Relaxed structures from a DFT study of an adlayer of Cp on Mo/N-terminated β-Mo2N(001)

They can include metastable forms and reference structures, such as a clean host or a free molecule. Learned potentials proposed many of the starting structures, and made any amorphous part.

A slab (C20H20Mo108N54), relaxed in rev-vdW-DF2 with the first 108 atoms held:
202
Lattice="12.7318 0 0 0 12.7318 0 0 0 27.5" pbc="T T F"
Mo 2.132 0 6
Mo 6.376 0 6
Mo 10.62 0 6
Mo 2.132 4.244 6
Mo 6.376 4.244 6
Mo 10.62 4.244 6
Mo 2.132 8.488 6
Mo 6.376 8.488 6
Mo 10.62 8.488 6
N 0.01 0 6.094
N 4.254 0 6.094
N 8.498 0 6.094
N 0.01 4.244 6.094
N 4.254 4.244 6.094
N 8.498 4.244 6.094
N 0.01 8.488 6.094
N 4.254 8.488 6.094
N 8.498 8.488 6.094
Mo 0.01 2.122 6.189
Mo 4.254 2.122 6.189
Mo 8.498 2.122 6.189
Mo 0.01 6.366 6.189
Mo 4.254 6.366 6.189
Mo 8.498 6.366 6.189
Mo 0.01 10.61 6.189
Mo 4.254 10.61 6.189
Mo 8.498 10.61 6.189
Mo 2.132 2.122 7.997
Mo 6.376 2.122 7.997
Mo 10.62 2.122 7.997
Mo 2.132 6.366 7.997
Mo 6.376 6.366 7.997
Mo 10.62 6.366 7.997
Mo 2.132 10.61 7.997
Mo 6.376 10.61 7.997
Mo 10.62 10.61 7.997
N 2.132 0 8.091
N 6.376 0 8.091
N 10.62 0 8.091
N 2.132 4.244 8.091
N 6.376 4.244 8.091
N 10.62 4.244 8.091
N 2.132 8.488 8.091
N 6.376 8.488 8.091
N 10.62 8.488 8.091
Mo 0.01 0 8.185
Mo 4.254 0 8.185
Mo 8.498 0 8.185
Mo 0.01 4.244 8.185
Mo 4.254 4.244 8.185
Mo 8.498 4.244 8.185
Mo 0.01 8.488 8.185
Mo 4.254 8.488 8.185
Mo 8.498 8.488 8.185
Mo 0.01 2.122 9.993
Mo 4.254 2.122 9.993
Mo 8.498 2.122 9.993
Mo 0.01 6.366 9.993
Mo 4.254 6.366 9.993
Mo 8.498 6.366 9.993
Mo 0.01 10.61 9.993
Mo 4.254 10.61 9.993
Mo 8.498 10.61 9.993
N 2.132 2.122 10.088
N 6.376 2.122 10.088
N 10.62 2.122 10.088
N 2.132 6.366 10.088
N 6.376 6.366 10.088
N 10.62 6.366 10.088
N 2.132 10.61 10.088
N 6.376 10.61 10.088
N 10.62 10.61 10.088
Mo 2.132 0 10.182
Mo 6.376 0 10.182
Mo 10.62 0 10.182
Mo 2.132 4.244 10.182
Mo 6.376 4.244 10.182
Mo 10.62 4.244 10.182
Mo 2.132 8.488 10.182
Mo 6.376 8.488 10.182
Mo 10.62 8.488 10.182
Mo 0.01 0 11.99
Mo 4.254 0 11.99
Mo 8.498 0 11.99
Mo 0.01 4.244 11.99
Mo 4.254 4.244 11.99
Mo 8.498 4.244 11.99
Mo 0.01 8.488 11.99
Mo 4.254 8.488 11.99
Mo 8.498 8.488 11.99
N 0.01 2.122 12.084
N 4.254 2.122 12.084
N 8.498 2.122 12.084
N 0.01 6.366 12.084
N 4.254 6.366 12.084
N 8.498 6.366 12.084
N 0.01 10.61 12.084
N 4.254 10.61 12.084
N 8.498 10.61 12.084
Mo 2.132 2.122 12.178
Mo 6.376 2.122 12.178
Mo 10.62 2.122 12.178
Mo 2.132 6.366 12.178
Mo 6.376 6.366 12.178
Mo 10.62 6.366 12.178
Mo 2.132 10.61 12.178
Mo 6.376 10.61 12.178
Mo 10.62 10.61 12.178
N 4.257 0.016 14.045
N 8.498 0.006 14.049
N 4.25 4.243 14.031
N 8.506 4.231 14.023
N 0.01 8.477 14.042
N 4.257 8.486 14.041
N 8.489 8.498 14.032
N 0.018 12.722 14.036
Mo 6.384 4.227 14.128
Mo 10.633 4.228 14.13
N 0.009 4.252 14.051
Mo 2.15 8.477 14.146
Mo 6.375 8.515 14.096
Mo 10.582 8.497 14.135
Mo 2.144 12.708 14.103
Mo 10.642 12.725 14.145
Mo 6.346 0.056 14.171
Mo 0.039 2.123 14.241
Mo 2.132 4.278 14.152
Mo 0.071 6.344 14.245
Mo 4.193 6.352 14.238
Mo 8.485 6.379 14.231
Mo 4.268 10.628 14.239
Mo 8.546 10.604 14.242
Mo 12.69 10.592 14.23
Mo 4.312 2.132 14.265
Mo 8.488 2.126 14.253
Mo 2.059 2.105 15.948
Mo 8.534 4.355 16.043
Mo 2.128 6.369 15.969
Mo 6.445 6.425 15.966
Mo 12.712 8.465 16.018
Mo 6.301 10.635 15.988
Mo 10.635 10.6 15.967
Mo 8.492 12.691 16.027
Mo 12.644 0.037 16.065
Mo 10.715 2.112 16.068
Mo 6.362 2.184 16.053
Mo 0.115 4.1 16.143
Mo 4.323 4.218 16.109
Mo 10.548 6.372 16.068
Mo 8.519 8.389 16.117
Mo 4.132 8.54 16.071
Mo 2.187 10.627 16.061
Mo 4.32 12.583 16.14
N 2.115 0.016 16.18
N 10.688 4.219 16.203
N 6.43 4.311 16.209
N 6.325 8.559 16.179
N 6.431 0.068 16.303
N 2.235 4.286 16.272
N 2.025 8.443 16.292
N 10.63 8.52 16.254
N 10.543 12.665 16.297
C 12.327 1.485 17.794
C 0.636 2.533 17.825
C 8.979 5.831 17.783
C 7.906 6.852 17.787
C 3.78 9.985 17.79
C 4.829 11.023 17.826
H 3.903 2.054 18.046
H 6.846 6.546 18.037
H 12.59 0.423 18.13
H 1.7 2.248 18.067
H 8.739 4.785 18.134
H 4.028 8.921 18.134
H 5.893 10.749 18.098
C 4.701 2.778 18.183
C 11.133 2.063 18.422
C 6.084 2.412 18.431
C 10.158 6.467 18.397
C 2.574 10.579 18.384
C 0.069 3.69 18.527
C 8.435 8.036 18.468
C 4.248 12.197 18.49
H 6.42 1.389 18.609
C 4.511 4.132 18.59
H 10.286 1.484 18.792
H 3.537 4.589 18.771
H 11.04 5.946 18.765
C 9.768 7.755 18.834
H 1.721 10.012 18.758
C 2.918 11.877 18.832
H 4.814 0.272 18.948
C 11.483 3.345 18.903
H 7.842 8.863 18.855
H 0.643 4.511 18.955
C 6.669 3.539 19.113
C 5.744 4.562 19.198
H 10.426 8.455 19.351
H 2.239 12.548 19.36
H 7.683 3.555 19.514
H 10.814 3.98 19.482
H 5.9 5.531 19.67

A slab (C20H20Mo108N54), relaxed in rev-vdW-DF2 with the first 108 atoms held:
202
Lattice="12.7318 0 0 0 12.7318 0 0 0 27.5" pbc="T T F"
Mo 2.132 0 6
Mo 6.376 0 6
Mo 10.62 0 6
Mo 2.132 4.244 6
Mo 6.376 4.244 6
Mo 10.62 4.244 6
Mo 2.132 8.488 6
Mo 6.376 8.488 6
Mo 10.62 8.488 6
N 0.01 0 6.094
N 4.254 0 6.094
N 8.498 0 6.094
N 0.01 4.244 6.094
N 4.254 4.244 6.094
N 8.498 4.244 6.094
N 0.01 8.488 6.094
N 4.254 8.488 6.094
N 8.498 8.488 6.094
Mo 0.01 2.122 6.189
Mo 4.254 2.122 6.189
Mo 8.498 2.122 6.189
Mo 0.01 6.366 6.189
Mo 4.254 6.366 6.189
Mo 8.498 6.366 6.189
Mo 0.01 10.61 6.189
Mo 4.254 10.61 6.189
Mo 8.498 10.61 6.189
Mo 2.132 2.122 7.997
Mo 6.376 2.122 7.997
Mo 10.62 2.122 7.997
Mo 2.132 6.366 7.997
Mo 6.376 6.366 7.997
Mo 10.62 6.366 7.997
Mo 2.132 10.61 7.997
Mo 6.376 10.61 7.997
Mo 10.62 10.61 7.997
N 2.132 0 8.091
N 6.376 0 8.091
N 10.62 0 8.091
N 2.132 4.244 8.091
N 6.376 4.244 8.091
N 10.62 4.244 8.091
N 2.132 8.488 8.091
N 6.376 8.488 8.091
N 10.62 8.488 8.091
Mo 0.01 0 8.185
Mo 4.254 0 8.185
Mo 8.498 0 8.185
Mo 0.01 4.244 8.185
Mo 4.254 4.244 8.185
Mo 8.498 4.244 8.185
Mo 0.01 8.488 8.185
Mo 4.254 8.488 8.185
Mo 8.498 8.488 8.185
Mo 0.01 2.122 9.993
Mo 4.254 2.122 9.993
Mo 8.498 2.122 9.993
Mo 0.01 6.366 9.993
Mo 4.254 6.366 9.993
Mo 8.498 6.366 9.993
Mo 0.01 10.61 9.993
Mo 4.254 10.61 9.993
Mo 8.498 10.61 9.993
N 2.132 2.122 10.088
N 6.376 2.122 10.088
N 10.62 2.122 10.088
N 2.132 6.366 10.088
N 6.376 6.366 10.088
N 10.62 6.366 10.088
N 2.132 10.61 10.088
N 6.376 10.61 10.088
N 10.62 10.61 10.088
Mo 2.132 0 10.182
Mo 6.376 0 10.182
Mo 10.62 0 10.182
Mo 2.132 4.244 10.182
Mo 6.376 4.244 10.182
Mo 10.62 4.244 10.182
Mo 2.132 8.488 10.182
Mo 6.376 8.488 10.182
Mo 10.62 8.488 10.182
Mo 0.01 0 11.99
Mo 4.254 0 11.99
Mo 8.498 0 11.99
Mo 0.01 4.244 11.99
Mo 4.254 4.244 11.99
Mo 8.498 4.244 11.99
Mo 0.01 8.488 11.99
Mo 4.254 8.488 11.99
Mo 8.498 8.488 11.99
N 0.01 2.122 12.084
N 4.254 2.122 12.084
N 8.498 2.122 12.084
N 0.01 6.366 12.084
N 4.254 6.366 12.084
N 8.498 6.366 12.084
N 0.01 10.61 12.084
N 4.254 10.61 12.084
N 8.498 10.61 12.084
Mo 2.132 2.122 12.178
Mo 6.376 2.122 12.178
Mo 10.62 2.122 12.178
Mo 2.132 6.366 12.178
Mo 6.376 6.366 12.178
Mo 10.62 6.366 12.178
Mo 2.132 10.61 12.178
Mo 6.376 10.61 12.178
Mo 10.62 10.61 12.178
N 4.249 4.234 14.039
N 8.492 4.223 14.033
N 0.008 4.266 14.021
N 4.266 8.493 14.043
N 8.504 8.468 14.028
N 0.007 12.724 14.033
N 8.51 12.727 14.039
Mo 10.627 12.71 14.035
Mo 2.129 4.231 14.118
Mo 6.389 4.202 14.145
Mo 10.618 4.277 14.126
N 0.011 8.49 14.052
Mo 6.377 8.48 14.059
N 4.255 12.726 14.055
Mo 6.403 0.012 14.16
Mo 0.006 2.117 14.228
Mo 4.304 2.114 14.238
Mo 10.601 8.44 14.164
Mo 2.152 8.491 14.154
Mo 0.063 10.622 14.246
Mo 2.1 12.727 14.153
Mo 8.435 2.112 14.274
Mo 0.003 6.365 14.259
Mo 4.284 6.382 14.263
Mo 8.537 6.352 14.25
Mo 4.204 10.602 14.267
Mo 8.529 10.62 14.259
Mo 10.695 2.096 15.947
Mo 6.324 2.144 15.986
Mo 0.016 4.139 16.044
Mo 2.235 6.374 16.04
Mo 6.254 6.39 15.973
Mo 12.715 8.515 16.029
Mo 2.128 10.614 15.979
Mo 10.532 10.619 15.988
Mo 4.237 12.727 16.035
Mo 8.403 0.015 16.108
Mo 0.053 0.118 16.115
Mo 2.054 2.124 16.077
Mo 4.298 4.28 16.072
Mo 8.511 4.297 16.117
Mo 10.563 6.336 16.063
Mo 4.148 8.502 16.114
N 6.337 8.489 16.138
Mo 8.53 8.575 16.051
Mo 6.478 10.618 16.059
N 10.591 12.703 16.095
N 10.634 4.209 16.209
N 2.158 4.257 16.202
N 6.288 0.06 16.285
N 6.416 4.233 16.281
N 2.035 8.539 16.297
N 10.635 8.471 16.309
N 2.161 12.692 16.282
C 12.137 1.647 17.79
C 0.445 2.696 17.791
C 4.051 5.574 17.896
C 8.197 9.889 17.873
H 11.066 1.928 18.022
C 5.234 6.461 18.037
H 8.015 6.465 18.042
C 9.434 10.712 18
H 0.17 3.743 18.125
H 4.13 4.498 18.244
C 8.836 5.761 18.158
C 2.833 6.331 18.245
H 8.211 8.817 18.227
C 7.032 10.71 18.253
C 1.634 2.116 18.428
C 10.204 6.182 18.411
C 4.675 7.767 18.429
C 8.96 12.041 18.416
C 12.702 0.479 18.47
H 10.288 10.266 18.541
C 8.689 4.404 18.581
H 6.079 6.065 18.625
H 10.464 7.226 18.609
C 3.296 7.666 18.573
C 7.579 12.025 18.563
H 9.604 0.131 18.728
H 2.474 2.686 18.825
H 7.731 3.921 18.775
H 1.979 5.881 18.76
H 5.268 8.614 18.767
H 6.181 10.327 18.821
H 6.98 0.13 18.923
C 1.29 0.813 18.855
H 2.645 8.469 18.918
H 12.137 12.365 18.863
C 10.827 5.078 19.103
C 9.94 4.024 19.191
H 1.966 0.138 19.381
H 11.843 5.095 19.499
H 10.136 3.059 19.657

A slab (C25H25Mo108N54), relaxed in rev-vdW-DF2 with the first 108 atoms held:
212
Lattice="12.7318 0 0 0 12.7318 0 0 0 27.5" pbc="T T F"
Mo 2.132 0 6
Mo 6.376 0 6
Mo 10.62 0 6
Mo 2.132 4.244 6
Mo 6.376 4.244 6
Mo 10.62 4.244 6
Mo 2.132 8.488 6
Mo 6.376 8.488 6
Mo 10.62 8.488 6
N 0.01 0 6.094
N 4.254 0 6.094
N 8.498 0 6.094
N 0.01 4.244 6.094
N 4.254 4.244 6.094
N 8.498 4.244 6.094
N 0.01 8.488 6.094
N 4.254 8.488 6.094
N 8.498 8.488 6.094
Mo 0.01 2.122 6.189
Mo 4.254 2.122 6.189
Mo 8.498 2.122 6.189
Mo 0.01 6.366 6.189
Mo 4.254 6.366 6.189
Mo 8.498 6.366 6.189
Mo 0.01 10.61 6.189
Mo 4.254 10.61 6.189
Mo 8.498 10.61 6.189
Mo 2.132 2.122 7.997
Mo 6.376 2.122 7.997
Mo 10.62 2.122 7.997
Mo 2.132 6.366 7.997
Mo 6.376 6.366 7.997
Mo 10.62 6.366 7.997
Mo 2.132 10.61 7.997
Mo 6.376 10.61 7.997
Mo 10.62 10.61 7.997
N 2.132 0 8.091
N 6.376 0 8.091
N 10.62 0 8.091
N 2.132 4.244 8.091
N 6.376 4.244 8.091
N 10.62 4.244 8.091
N 2.132 8.488 8.091
N 6.376 8.488 8.091
N 10.62 8.488 8.091
Mo 0.01 0 8.185
Mo 4.254 0 8.185
Mo 8.498 0 8.185
Mo 0.01 4.244 8.185
Mo 4.254 4.244 8.185
Mo 8.498 4.244 8.185
Mo 0.01 8.488 8.185
Mo 4.254 8.488 8.185
Mo 8.498 8.488 8.185
Mo 0.01 2.122 9.993
Mo 4.254 2.122 9.993
Mo 8.498 2.122 9.993
Mo 0.01 6.366 9.993
Mo 4.254 6.366 9.993
Mo 8.498 6.366 9.993
Mo 0.01 10.61 9.993
Mo 4.254 10.61 9.993
Mo 8.498 10.61 9.993
N 2.132 2.122 10.088
N 6.376 2.122 10.088
N 10.62 2.122 10.088
N 2.132 6.366 10.088
N 6.376 6.366 10.088
N 10.62 6.366 10.088
N 2.132 10.61 10.088
N 6.376 10.61 10.088
N 10.62 10.61 10.088
Mo 2.132 0 10.182
Mo 6.376 0 10.182
Mo 10.62 0 10.182
Mo 2.132 4.244 10.182
Mo 6.376 4.244 10.182
Mo 10.62 4.244 10.182
Mo 2.132 8.488 10.182
Mo 6.376 8.488 10.182
Mo 10.62 8.488 10.182
Mo 0.01 0 11.99
Mo 4.254 0 11.99
Mo 8.498 0 11.99
Mo 0.01 4.244 11.99
Mo 4.254 4.244 11.99
Mo 8.498 4.244 11.99
Mo 0.01 8.488 11.99
Mo 4.254 8.488 11.99
Mo 8.498 8.488 11.99
N 0.01 2.122 12.084
N 4.254 2.122 12.084
N 8.498 2.122 12.084
N 0.01 6.366 12.084
N 4.254 6.366 12.084
N 8.498 6.366 12.084
N 0.01 10.61 12.084
N 4.254 10.61 12.084
N 8.498 10.61 12.084
Mo 2.132 2.122 12.178
Mo 6.376 2.122 12.178
Mo 10.62 2.122 12.178
Mo 2.132 6.366 12.178
Mo 6.376 6.366 12.178
Mo 10.62 6.366 12.178
Mo 2.132 10.61 12.178
Mo 6.376 10.61 12.178
Mo 10.62 10.61 12.178
N 0.001 0 14.034
N 8.499 0.026 14.034
N 0.013 4.234 14.01
N 4.248 4.253 14.043
N 8.485 4.252 14.038
N 0.006 8.508 14.044
N 8.509 8.483 14.046
Mo 10.623 8.488 14.008
N 4.259 12.707 14.009
Mo 10.627 4.2 14.106
Mo 2.137 4.275 14.098
N 4.248 8.477 14.06
Mo 2.131 12.697 14.11
Mo 6.373 12.714 14.099
Mo 10.627 0.051 14.188
Mo 4.243 2.129 14.23
Mo 12.701 2.111 14.245
Mo 6.369 4.26 14.177
Mo 0.003 6.378 14.223
Mo 2.095 8.511 14.196
Mo 6.41 8.485 14.171
Mo 4.226 10.602 14.242
Mo 8.516 10.598 14.236
Mo 8.547 2.129 14.267
Mo 4.318 6.349 14.263
Mo 8.428 6.366 14.262
Mo 0.064 10.609 14.269
Mo 10.697 6.381 15.923
Mo 10.52 10.579 15.94
Mo 4.239 0.081 16.027
Mo 2.22 2.148 15.953
Mo 6.27 2.099 16.049
Mo 10.575 2.149 16.04
Mo 0.027 4.334 16.026
Mo 6.354 6.356 15.991
Mo 4.255 8.465 16.036
Mo 4.325 4.114 16.134
Mo 8.554 4.23 16.101
Mo 2.058 6.38 16.102
Mo 0.075 8.34 16.127
N 10.612 8.486 16.069
Mo 8.407 8.587 16.129
Mo 6.452 10.602 16.073
Mo 2.084 10.66 16.068
Mo 8.53 12.621 16.055
Mo 0.018 12.672 16.117
N 2.13 0.044 16.191
N 2.171 4.263 16.167
N 10.657 4.258 16.187
N 6.383 12.719 16.176
N 6.451 4.268 16.293
N 6.308 8.433 16.306
N 2.187 8.537 16.321
N 10.644 12.726 16.31
C 0.432 5.759 17.743
C 12.11 6.799 17.733
C 4.633 1.472 17.77
C 3.64 2.559 17.791
C 9.122 10.144 17.803
C 8.096 11.209 17.797
H 2.559 2.329 18.031
H 11.036 6.501 17.962
H 12.329 10.576 18.035
H 4.316 0.431 18.092
H 0.167 4.705 18.079
H 10.186 10.408 18.064
H 7.926 2.728 18.181
C 0.402 11.294 18.158
H 8.37 12.255 18.156
C 8.913 3.159 18.288
C 5.844 1.985 18.411
C 10.127 2.348 18.359
C 1.585 6.338 18.445
C 6.885 10.629 18.402
C 1.778 10.906 18.416
H 10.072 1.261 18.48
C 4.261 3.692 18.485
C 12.627 7.947 18.485
C 8.537 8.975 18.471
H 2.082 9.872 18.576
C 0.226 12.646 18.582
H 11.991 0.375 18.775
H 6.63 1.349 18.82
C 7.215 9.319 18.83
H 6.049 11.204 18.802
C 5.559 3.292 18.872
C 9.191 4.415 18.873
H 3.74 4.541 18.917
H 2.4 5.765 18.878
C 1.191 7.602 18.935
H 9.093 8.132 18.882
H 12.016 8.734 18.928
H 8.469 5.216 19.036
C 11.089 3.15 19.059
C 2.369 12.011 19.125
C 1.46 0.316 19.209
H 12.089 2.816 19.338
C 10.535 4.395 19.342
H 6.522 8.647 19.339
H 6.256 3.92 19.428
H 3.373 12.005 19.55
H 1.804 8.219 19.591
H 1.627 1.274 19.7
H 11.043 5.215 19.85

A slab (C25H25Mo108N54), relaxed in rev-vdW-DF2 with the first 108 atoms held:
212
Lattice="12.7318 0 0 0 12.7318 0 0 0 27.5" pbc="T T F"
Mo 2.132 0 6
Mo 6.376 0 6
Mo 10.62 0 6
Mo 2.132 4.244 6
Mo 6.376 4.244 6
Mo 10.62 4.244 6
Mo 2.132 8.488 6
Mo 6.376 8.488 6
Mo 10.62 8.488 6
N 0.01 0 6.094
N 4.254 0 6.094
N 8.498 0 6.094
N 0.01 4.244 6.094
N 4.254 4.244 6.094
N 8.498 4.244 6.094
N 0.01 8.488 6.094
N 4.254 8.488 6.094
N 8.498 8.488 6.094
Mo 0.01 2.122 6.189
Mo 4.254 2.122 6.189
Mo 8.498 2.122 6.189
Mo 0.01 6.366 6.189
Mo 4.254 6.366 6.189
Mo 8.498 6.366 6.189
Mo 0.01 10.61 6.189
Mo 4.254 10.61 6.189
Mo 8.498 10.61 6.189
Mo 2.132 2.122 7.997
Mo 6.376 2.122 7.997
Mo 10.62 2.122 7.997
Mo 2.132 6.366 7.997
Mo 6.376 6.366 7.997
Mo 10.62 6.366 7.997
Mo 2.132 10.61 7.997
Mo 6.376 10.61 7.997
Mo 10.62 10.61 7.997
N 2.132 0 8.091
N 6.376 0 8.091
N 10.62 0 8.091
N 2.132 4.244 8.091
N 6.376 4.244 8.091
N 10.62 4.244 8.091
N 2.132 8.488 8.091
N 6.376 8.488 8.091
N 10.62 8.488 8.091
Mo 0.01 0 8.185
Mo 4.254 0 8.185
Mo 8.498 0 8.185
Mo 0.01 4.244 8.185
Mo 4.254 4.244 8.185
Mo 8.498 4.244 8.185
Mo 0.01 8.488 8.185
Mo 4.254 8.488 8.185
Mo 8.498 8.488 8.185
Mo 0.01 2.122 9.993
Mo 4.254 2.122 9.993
Mo 8.498 2.122 9.993
Mo 0.01 6.366 9.993
Mo 4.254 6.366 9.993
Mo 8.498 6.366 9.993
Mo 0.01 10.61 9.993
Mo 4.254 10.61 9.993
Mo 8.498 10.61 9.993
N 2.132 2.122 10.088
N 6.376 2.122 10.088
N 10.62 2.122 10.088
N 2.132 6.366 10.088
N 6.376 6.366 10.088
N 10.62 6.366 10.088
N 2.132 10.61 10.088
N 6.376 10.61 10.088
N 10.62 10.61 10.088
Mo 2.132 0 10.182
Mo 6.376 0 10.182
Mo 10.62 0 10.182
Mo 2.132 4.244 10.182
Mo 6.376 4.244 10.182
Mo 10.62 4.244 10.182
Mo 2.132 8.488 10.182
Mo 6.376 8.488 10.182
Mo 10.62 8.488 10.182
Mo 0.01 0 11.99
Mo 4.254 0 11.99
Mo 8.498 0 11.99
Mo 0.01 4.244 11.99
Mo 4.254 4.244 11.99
Mo 8.498 4.244 11.99
Mo 0.01 8.488 11.99
Mo 4.254 8.488 11.99
Mo 8.498 8.488 11.99
N 0.01 2.122 12.084
N 4.254 2.122 12.084
N 8.498 2.122 12.084
N 0.01 6.366 12.084
N 4.254 6.366 12.084
N 8.498 6.366 12.084
N 0.01 10.61 12.084
N 4.254 10.61 12.084
N 8.498 10.61 12.084
Mo 2.132 2.122 12.178
Mo 6.376 2.122 12.178
Mo 10.62 2.122 12.178
Mo 2.132 6.366 12.178
Mo 6.376 6.366 12.178
Mo 10.62 6.366 12.178
Mo 2.132 10.61 12.178
Mo 6.376 10.61 12.178
Mo 10.62 10.61 12.178
N 0.003 0.004 14.029
N 8.501 0.022 14.036
N 0.011 4.235 14.011
N 4.245 4.248 14.042
N 8.483 4.257 14.04
N 0.008 8.509 14.042
N 8.506 8.489 14.044
Mo 10.628 8.503 14.021
N 4.258 12.703 14.011
Mo 10.627 4.214 14.105
Mo 2.137 4.276 14.103
N 4.243 8.47 14.058
Mo 2.131 12.703 14.109
Mo 6.375 12.723 14.1
Mo 10.634 0.06 14.162
Mo 4.245 2.124 14.232
Mo 12.705 2.116 14.248
Mo 6.367 4.256 14.171
Mo 0.019 6.38 14.225
Mo 2.095 8.504 14.192
Mo 6.397 8.479 14.159
Mo 4.247 10.597 14.249
Mo 8.551 2.144 14.257
Mo 4.299 6.344 14.267
Mo 8.423 6.367 14.263
Mo 0.053 10.612 14.265
Mo 8.514 10.595 14.255
Mo 10.679 6.396 15.928
Mo 4.258 0.072 16.029
Mo 2.223 2.142 15.956
Mo 6.277 2.087 16.046
Mo 10.568 2.149 16.03
Mo 0.023 4.339 16.027
Mo 6.348 6.344 15.989
Mo 4.246 8.458 16.036
Mo 6.48 10.591 16.041
Mo 10.499 10.595 15.963
Mo 4.32 4.107 16.134
Mo 8.556 4.239 16.103
Mo 2.053 6.382 16.1
Mo 0.048 8.343 16.124
Mo 8.393 8.445 16.109
N 10.584 8.515 16.082
Mo 2.086 10.659 16.066
Mo 0.029 12.674 16.111
Mo 8.546 12.664 16.064
N 2.148 0.042 16.189
N 2.167 4.26 16.174
N 10.654 4.273 16.187
N 6.404 12.7 16.186
N 10.664 0.021 16.285
N 6.447 4.258 16.285
N 6.289 8.424 16.301
N 2.165 8.536 16.313
C 0.424 5.766 17.746
C 12.104 6.807 17.744
C 4.646 1.466 17.774
C 3.649 2.55 17.794
C 8.334 11.373 17.866
H 2.57 2.316 18.038
H 11.03 6.512 17.972
C 9.543 10.504 18.035
H 12.332 10.564 18.003
H 4.334 0.424 18.098
H 0.157 4.712 18.079
C 0.405 11.28 18.136
H 7.933 2.747 18.187
C 7.117 10.601 18.221
H 8.385 12.445 18.236
C 8.925 3.167 18.297
C 5.855 1.984 18.414
C 10.131 2.343 18.355
C 1.582 6.339 18.444
C 8.985 9.187 18.416
C 1.781 10.898 18.404
H 10.072 1.257 18.478
C 4.268 3.688 18.481
C 12.629 7.952 18.494
C 7.605 9.268 18.549
H 2.088 9.865 18.568
C 0.222 12.632 18.563
H 9.579 8.334 18.747
H 10.343 10.909 18.679
H 11.983 0.353 18.758
H 6.643 1.35 18.824
H 6.289 11.043 18.785
C 5.568 3.292 18.87
C 9.217 4.413 18.897
H 3.744 4.534 18.916
H 2.395 5.761 18.874
C 1.193 7.604 18.939
H 6.966 8.457 18.899
H 12.029 8.752 18.923
C 11.105 3.13 19.056
H 8.507 5.224 19.064
C 2.365 12.004 19.12
C 1.451 0.305 19.201
H 12.104 2.784 19.325
H 6.262 3.922 19.426
C 10.563 4.377 19.356
H 1.81 8.217 19.593
H 3.366 11.999 19.551
H 1.609 1.262 19.698
H 11.08 5.189 19.868
